Relaxed surfaces of RbLiO (Cmce)

Miller indices refer to the conventional cell with roughly a = 9.2 Å, b = 6.4 Å, c = 6.5 Å. A slab's termination, or an adsorbate's site, needn't be the most stable one. Unless it was free, the lattice is the bulk crystal's, which may come from another functional.

A (100) slab (12 Li, 12 O and 12 Rb atoms), relaxed in r2SCAN+rVV10:
36
Lattice="6.4365 0 0 0 6.4643 0 0 0 28.3393" pbc="T T F"
Rb 3.218 0 8.015
Rb 0 3.232 8.015
Li 0.783 0.791 9.54
Li 4.001 2.441 9.54
Li 2.435 4.023 9.54
Li 5.653 5.673 9.54
O 5.332 1.097 9.603
O 2.114 2.135 9.603
O 4.323 4.33 9.603
O 1.105 5.367 9.603
Rb 3.218 0 11.253
Rb 0 3.232 11.253
Rb 0 0 12.524
Rb 3.218 3.232 12.524
Li 4.02 0.811 14.17
O 2.128 1.079 14.17
O 5.346 2.153 14.17
Li 0.802 2.421 14.17
Li 5.635 4.043 14.17
O 1.09 4.311 14.17
O 4.309 5.385 14.17
Li 2.417 5.653 14.17
Rb 0 0 15.815
Rb 3.218 3.232 15.815
Rb 3.218 0 17.086
Rb 0 3.232 17.086
O 5.332 1.097 18.736
O 2.114 2.135 18.736
O 4.323 4.33 18.736
O 1.105 5.367 18.736
Li 0.783 0.791 18.799
Li 4.001 2.441 18.799
Li 2.435 4.023 18.799
Li 5.653 5.673 18.799
Rb 3.218 0 20.324
Rb 0 3.232 20.324

A (001) slab (8 Li, 8 O and 8 Rb atoms), relaxed in r2SCAN+rVV10:
24
Lattice="5.602 0 0 -1.9043 5.2684 0 0 0 28.8286" pbc="T T F"
Rb 4.662 1.113 7.98
Li 2.163 3.336 9.04
O 1.304 1.815 9.128
O 2.925 4.56 10.079
Li 0.557 0.61 10.356
Rb 3.195 1.652 11.194
Rb 0.411 3.575 11.204
Li 3.195 4.643 11.982
O 0.699 0.826 12.27
O 2.46 3.537 13.325
Li 1.411 1.966 13.604
Rb 4.27 0.94 14.415
Rb -0.572 4.329 14.413
Li 2.287 3.303 15.225
O 1.238 1.731 15.504
O 2.999 4.442 16.558
Li 0.503 0.625 16.846
Rb 3.287 1.693 17.624
Rb 0.502 3.617 17.634
Li 3.141 4.659 18.472
O 0.773 0.708 18.75
O 2.394 3.453 19.7
Li 1.535 1.932 19.789
Rb -0.964 4.155 20.849

A (100) slab (20 Li, 20 O and 20 Rb atoms), relaxed in r2SCAN+rVV10 with the first 16 atoms held:
60
Lattice="6.4365 0 0 0 6.4643 0 0 0 37.5099" pbc="T T F"
Rb 0 0 15.804
Rb 3.218 3.232 15.804
Rb 3.218 0 17.121
Rb 0 3.232 17.121
Li 0.799 0.808 18.755
O 5.345 1.08 18.755
O 2.127 2.152 18.755
Li 4.017 2.424 18.755
Li 2.42 4.04 18.755
O 4.31 4.312 18.755
O 1.092 5.384 18.755
Li 5.638 5.656 18.755
Rb 3.218 0 20.389
Rb 0 3.232 20.389
Rb 0 0 21.706
Rb 3.218 3.232 21.706
Rb 3.218 0 8.015
Rb 0 3.232 8.015
Li 0.783 0.791 9.54
Li 4.001 2.441 9.54
Li 2.435 4.023 9.54
Li 5.653 5.673 9.54
O 5.332 1.097 9.603
O 2.114 2.135 9.603
O 4.323 4.33 9.603
O 1.105 5.367 9.603
Rb 3.218 0 11.253
Rb 0 3.232 11.253
Rb 0 0 12.524
Rb 3.218 3.232 12.524
Li 4.02 0.811 14.17
O 2.128 1.079 14.17
O 5.346 2.153 14.17
Li 0.802 2.421 14.17
Li 5.635 4.043 14.17
O 1.09 4.311 14.17
O 4.309 5.385 14.17
Li 2.417 5.653 14.17
Li 4.02 0.811 23.34
O 2.128 1.079 23.34
O 5.346 2.153 23.34
Li 0.802 2.421 23.34
Li 5.635 4.043 23.34
O 1.09 4.311 23.34
O 4.309 5.385 23.34
Li 2.417 5.653 23.34
Rb 0 0 24.985
Rb 3.218 3.232 24.985
Rb 3.218 0 26.257
Rb 0 3.232 26.257
O 5.332 1.097 27.907
O 2.114 2.135 27.907
O 4.323 4.33 27.907
O 1.105 5.367 27.907
Li 0.783 0.791 27.97
Li 4.001 2.441 27.97
Li 2.435 4.023 27.97
Li 5.653 5.673 27.97
Rb 3.218 0 29.495
Rb 0 3.232 29.495
